Relaxed structures from a DFT study of the reaction PH3(g) → PH2* + H* (dissociative adsorption) at the two atoms of one dimer (bare Si and bare Si) on clean Si(001)-2×1, with one Sn atom in the nearest like top site that isn't bonded to the site

They can include metastable forms and reference structures, such as a clean host or a free molecule. Learned potentials proposed many of the starting structures, and made any amorphous part.

A slab (H35PSi111Sn), relaxed in r2SCAN+rVV10 with the first 64 atoms held:
148
Lattice="15.3748 0 0 0 15.3748 0 0 0 25" pbc="T T F"
H 1.922 0.789 6
H 5.766 0.789 6
H 9.609 0.789 6
H 13.453 0.789 6
H 1.922 3.055 6
H 5.766 3.055 6
H 9.609 3.055 6
H 13.453 3.055 6
H 1.922 4.633 6
H 5.766 4.633 6
H 9.609 4.633 6
H 13.453 4.633 6
H 1.922 6.899 6
H 5.766 6.899 6
H 9.609 6.899 6
H 13.453 6.899 6
H 1.922 8.476 6
H 5.766 8.476 6
H 9.609 8.476 6
H 13.453 8.476 6
H 1.922 10.742 6
H 5.766 10.742 6
H 9.609 10.742 6
H 13.453 10.742 6
H 1.922 12.32 6
H 5.766 12.32 6
H 9.609 12.32 6
H 13.453 12.32 6
H 1.922 14.586 6
H 5.766 14.586 6
H 9.609 14.586 6
H 13.453 14.586 6
Si 1.922 1.922 6.968
Si 5.766 1.922 6.968
Si 9.609 1.922 6.968
Si 13.453 1.922 6.968
Si 1.922 5.766 6.968
Si 5.766 5.766 6.968
Si 9.609 5.766 6.968
Si 13.453 5.766 6.968
Si 1.922 9.609 6.968
Si 5.766 9.609 6.968
Si 9.609 9.609 6.968
Si 13.453 9.609 6.968
Si 1.922 13.453 6.968
Si 5.766 13.453 6.968
Si 9.609 13.453 6.968
Si 13.453 13.453 6.968
Si 0 1.922 8.327
Si 3.844 1.922 8.327
Si 7.687 1.922 8.327
Si 11.531 1.922 8.327
Si 0 5.766 8.327
Si 3.844 5.766 8.327
Si 7.687 5.766 8.327
Si 11.531 5.766 8.327
Si 0 9.609 8.327
Si 3.844 9.609 8.327
Si 7.687 9.609 8.327
Si 11.531 9.609 8.327
Si 0 13.453 8.327
Si 3.844 13.453 8.327
Si 7.687 13.453 8.327
Si 11.531 13.453 8.327
Si 7.675 -0.001 9.687
Si 11.584 0.001 9.688
Si 3.87 3.844 9.686
Si 7.629 3.844 9.682
Si 11.55 3.844 9.682
Si 15.313 3.844 9.678
Si 3.906 7.69 9.678
Si 7.675 7.688 9.687
Si 11.584 7.687 9.688
Si 15.358 7.689 9.684
Si 3.859 11.531 9.685
Si 7.623 11.531 9.682
Si 11.543 11.531 9.687
Si 15.308 11.531 9.682
Si 3.906 15.372 9.678
Si 15.358 15.373 9.683
Si 1.953 -0.002 10.939
Si 1.895 3.843 10.932
Si 9.585 3.844 10.94
Si 1.954 7.689 10.94
Si 1.888 11.531 10.939
Si 9.574 11.531 10.945
Si 9.633 0.016 10.965
Si 9.633 7.672 10.965
Si 5.746 3.843 11.146
Si 13.43 3.843 11.134
Si 5.791 7.693 11.132
Si 13.481 7.694 11.134
Si 5.735 11.531 11.14
Si 13.422 11.531 11.142
Si 5.791 15.368 11.132
Si 13.481 15.367 11.134
Si 1.927 1.925 12.262
Si 9.611 1.944 12.285
Si 9.611 5.744 12.284
Si 1.927 5.761 12.261
Si 1.923 9.61 12.269
Si 9.607 9.609 12.279
Si 1.923 13.452 12.268
Si 9.607 13.454 12.278
Si 5.775 1.907 12.537
Si 13.455 1.914 12.532
Si 5.775 5.78 12.538
Si 13.455 5.773 12.532
Si 5.771 9.611 12.548
Si 5.771 13.451 12.549
Si 13.451 9.612 12.551
Si 13.451 13.45 12.552
Si 3.748 1.812 13.793
Si 11.424 1.833 13.764
Si 0.105 2.023 13.786
Si 7.788 1.977 13.804
Si 0.105 5.663 13.787
Si 7.788 5.709 13.804
Si 3.747 5.877 13.793
Si 11.424 5.855 13.764
Si 3.743 9.504 13.801
Si 11.428 9.509 13.815
Si 0.106 9.718 13.804
Si 7.789 9.74 13.819
Si 0.106 13.342 13.804
Si 7.789 13.321 13.819
Si 3.743 13.559 13.8
Si 11.428 13.554 13.814
Si 2.879 3.844 14.535
Si 0.994 7.689 14.529
Si 8.689 7.719 14.495
Si 2.862 11.531 14.539
Si 8.69 15.341 14.495
Si 0.994 15.371 14.528
Si 10.53 11.531 14.554
Si 10.846 3.844 14.844
Si 10.908 0.017 15.235
Si 0.64 3.843 15.239
Si 10.907 7.671 15.234
Si 3.216 0.002 15.254
Si 3.216 7.687 15.255
Si 0.637 11.53 15.263
Si 8.303 11.531 15.289
Sn 8.252 3.843 15.679
H 13.573 3.845 16.494
P 12.164 3.845 16.704
H 11.987 2.75 17.569
H 11.988 4.943 17.566

A slab (H35PSi111Sn), relaxed in r2SCAN+rVV10 with the first 64 atoms held:
148
Lattice="15.3748 0 0 0 15.3748 0 0 0 25" pbc="T T F"
H 1.922 0.789 6
H 5.766 0.789 6
H 9.609 0.789 6
H 13.453 0.789 6
H 1.922 3.055 6
H 5.766 3.055 6
H 9.609 3.055 6
H 13.453 3.055 6
H 1.922 4.633 6
H 5.766 4.633 6
H 9.609 4.633 6
H 13.453 4.633 6
H 1.922 6.899 6
H 5.766 6.899 6
H 9.609 6.899 6
H 13.453 6.899 6
H 1.922 8.476 6
H 5.766 8.476 6
H 9.609 8.476 6
H 13.453 8.476 6
H 1.922 10.742 6
H 5.766 10.742 6
H 9.609 10.742 6
H 13.453 10.742 6
H 1.922 12.32 6
H 5.766 12.32 6
H 9.609 12.32 6
H 13.453 12.32 6
H 1.922 14.586 6
H 5.766 14.586 6
H 9.609 14.586 6
H 13.453 14.586 6
Si 1.922 1.922 6.968
Si 5.766 1.922 6.968
Si 9.609 1.922 6.968
Si 13.453 1.922 6.968
Si 1.922 5.766 6.968
Si 5.766 5.766 6.968
Si 9.609 5.766 6.968
Si 13.453 5.766 6.968
Si 1.922 9.609 6.968
Si 5.766 9.609 6.968
Si 9.609 9.609 6.968
Si 13.453 9.609 6.968
Si 1.922 13.453 6.968
Si 5.766 13.453 6.968
Si 9.609 13.453 6.968
Si 13.453 13.453 6.968
Si 0 1.922 8.327
Si 3.844 1.922 8.327
Si 7.687 1.922 8.327
Si 11.531 1.922 8.327
Si 0 5.766 8.327
Si 3.844 5.766 8.327
Si 7.687 5.766 8.327
Si 11.531 5.766 8.327
Si 0 9.609 8.327
Si 3.844 9.609 8.327
Si 7.687 9.609 8.327
Si 11.531 9.609 8.327
Si 0 13.453 8.327
Si 3.844 13.453 8.327
Si 7.687 13.453 8.327
Si 11.531 13.453 8.327
Si 7.677 0.003 9.693
Si 11.589 0.002 9.691
Si 15.357 0 9.68
Si 3.865 3.844 9.684
Si 7.627 3.844 9.684
Si 11.554 3.844 9.685
Si 15.32 3.844 9.68
Si 3.898 7.691 9.678
Si 7.677 7.684 9.692
Si 11.59 7.686 9.69
Si 15.357 7.687 9.68
Si 3.854 11.531 9.682
Si 7.619 11.531 9.677
Si 11.549 11.531 9.685
Si 15.308 11.531 9.679
Si 3.898 15.371 9.678
Si 1.944 -0.001 10.941
Si 1.899 3.844 10.942
Si 9.586 3.844 10.941
Si 1.945 7.688 10.941
Si 1.886 11.531 10.937
Si 9.573 11.53 10.931
Si 9.642 0.02 10.973
Si 9.642 7.667 10.972
Si 5.74 3.844 11.143
Si 13.436 3.843 11.135
Si 5.785 7.694 11.126
Si 13.486 7.696 11.137
Si 5.733 11.531 11.132
Si 13.426 11.531 11.141
Si 5.785 15.368 11.126
Si 13.486 15.366 11.137
Si 1.927 1.922 12.267
Si 9.602 1.956 12.305
Si 9.603 5.731 12.306
Si 1.927 5.766 12.266
Si 1.917 9.607 12.258
Si 9.605 9.614 12.272
Si 9.605 13.447 12.272
Si 1.917 13.455 12.257
Si 5.755 1.905 12.531
Si 13.476 1.916 12.533
Si 5.756 5.782 12.532
Si 13.477 5.771 12.534
Si 5.758 9.613 12.538
Si 5.758 13.449 12.539
Si 13.468 9.614 12.553
Si 13.468 13.447 12.553
Si 3.742 1.809 13.801
Si 11.464 1.834 13.797
Si 0.119 2.024 13.803
Si 7.756 1.977 13.805
Si 0.119 5.662 13.802
Si 7.757 5.708 13.805
Si 3.742 5.879 13.801
Si 11.464 5.857 13.798
Si 3.714 9.52 13.757
Si 11.432 9.515 13.801
Si 0.121 9.734 13.813
Si 7.778 9.741 13.801
Si 0.121 13.326 13.813
Si 7.778 13.32 13.802
Si 3.714 13.542 13.757
Si 11.431 13.549 13.801
Si 2.866 3.844 14.535
Si 0.999 7.7 14.522
Si 8.668 7.718 14.49
Si 8.669 15.342 14.49
Si 0.998 15.361 14.521
Si 10.67 3.845 14.629
Si 10.538 11.532 14.559
Si 2.981 11.531 14.758
Si 10.887 0.005 15.226
Si 3.222 7.709 15.234
Si 10.886 7.685 15.227
Si 3.222 15.353 15.233
Si 0.641 3.843 15.255
Si 0.623 11.53 15.322
Si 8.297 11.53 15.281
Sn 8.201 3.843 15.679
H 5.489 11.531 16.677
P 4.077 11.53 16.77
H 3.829 10.43 17.612
H 3.828 12.626 17.615

A slab (H35PSi111Sn), relaxed in r2SCAN+rVV10 with the first 64 atoms held:
148
Lattice="15.3748 0 0 0 15.3748 0 0 0 25" pbc="T T F"
H 1.922 0.789 6
H 5.766 0.789 6
H 9.609 0.789 6
H 13.453 0.789 6
H 1.922 3.055 6
H 5.766 3.055 6
H 9.609 3.055 6
H 13.453 3.055 6
H 1.922 4.633 6
H 5.766 4.633 6
H 9.609 4.633 6
H 13.453 4.633 6
H 1.922 6.899 6
H 5.766 6.899 6
H 9.609 6.899 6
H 13.453 6.899 6
H 1.922 8.476 6
H 5.766 8.476 6
H 9.609 8.476 6
H 13.453 8.476 6
H 1.922 10.742 6
H 5.766 10.742 6
H 9.609 10.742 6
H 13.453 10.742 6
H 1.922 12.32 6
H 5.766 12.32 6
H 9.609 12.32 6
H 13.453 12.32 6
H 1.922 14.586 6
H 5.766 14.586 6
H 9.609 14.586 6
H 13.453 14.586 6
Si 1.922 1.922 6.968
Si 5.766 1.922 6.968
Si 9.609 1.922 6.968
Si 13.453 1.922 6.968
Si 1.922 5.766 6.968
Si 5.766 5.766 6.968
Si 9.609 5.766 6.968
Si 13.453 5.766 6.968
Si 1.922 9.609 6.968
Si 5.766 9.609 6.968
Si 9.609 9.609 6.968
Si 13.453 9.609 6.968
Si 1.922 13.453 6.968
Si 5.766 13.453 6.968
Si 9.609 13.453 6.968
Si 13.453 13.453 6.968
Si 0 1.922 8.327
Si 3.844 1.922 8.327
Si 7.687 1.922 8.327
Si 11.531 1.922 8.327
Si 0 5.766 8.327
Si 3.844 5.766 8.327
Si 7.687 5.766 8.327
Si 11.531 5.766 8.327
Si 0 9.609 8.327
Si 3.844 9.609 8.327
Si 7.687 9.609 8.327
Si 11.531 9.609 8.327
Si 0 13.453 8.327
Si 3.844 13.453 8.327
Si 7.687 13.453 8.327
Si 11.531 13.453 8.327
Si 7.677 0.002 9.691
Si 11.584 0.001 9.69
Si 3.865 3.844 9.686
Si 7.632 3.845 9.686
Si 11.551 3.843 9.685
Si 15.313 3.844 9.68
Si 3.905 7.689 9.674
Si 7.678 7.684 9.69
Si 11.588 7.684 9.687
Si 15.357 7.689 9.681
Si 3.858 11.531 9.684
Si 7.626 11.531 9.681
Si 11.55 11.534 9.683
Si 15.308 11.531 9.683
Si 3.904 15.371 9.675
Si 15.357 15.373 9.683
Si 1.952 -0.001 10.936
Si 1.893 3.845 10.938
Si 9.59 3.852 10.948
Si 1.952 7.69 10.933
Si 1.888 11.53 10.941
Si 9.584 11.538 10.937
Si 9.637 0.023 10.974
Si 9.642 7.668 10.967
Si 5.742 3.842 11.142
Si 13.429 3.847 11.138
Si 5.787 7.69 11.126
Si 13.482 7.693 11.135
Si 5.735 11.529 11.135
Si 13.423 11.529 11.144
Si 5.787 15.364 11.127
Si 13.48 15.369 11.136
Si 1.921 1.921 12.262
Si 9.598 1.958 12.304
Si 9.598 5.739 12.307
Si 1.92 5.77 12.261
Si 1.919 9.606 12.266
Si 9.61 9.619 12.253
Si 1.919 13.454 12.265
Si 9.601 13.456 12.278
Si 5.754 1.903 12.529
Si 13.46 1.917 12.535
Si 5.763 5.778 12.534
Si 13.452 5.775 12.539
Si 5.767 9.607 12.539
Si 5.762 13.447 12.544
Si 13.441 9.607 12.552
Si 13.447 13.452 12.552
Si 7.813 9.708 13.75
Si 3.737 1.808 13.795
Si 11.449 1.835 13.803
Si 0.106 2.024 13.796
Si 7.754 1.96 13.8
Si 0.105 5.663 13.796
Si 7.776 5.704 13.789
Si 3.739 5.875 13.789
Si 11.444 5.885 13.816
Si 3.74 9.501 13.794
Si 11.411 9.492 13.806
Si 0.101 9.711 13.803
Si 0.103 13.346 13.801
Si 7.775 13.307 13.816
Si 3.736 13.559 13.798
Si 11.42 13.555 13.811
Si 2.857 3.842 14.522
Si 0.989 7.687 14.548
Si 2.853 11.529 14.53
Si 10.532 11.522 14.532
Si 8.665 15.328 14.502
Si 0.997 15.372 14.533
Si 10.658 3.86 14.613
Si 8.543 7.706 14.74
Si 10.882 0.009 15.241
Si 0.633 3.843 15.248
Si 8.304 11.493 15.249
Si 3.227 7.687 15.26
Si 10.903 7.692 15.305
Si 0.63 11.529 15.254
Si 3.221 15.372 15.261
Sn 8.201 3.829 15.645
H 6.123 7.819 16.797
P 7.537 7.836 16.796
H 7.824 9.028 17.487
H 7.86 6.848 17.743
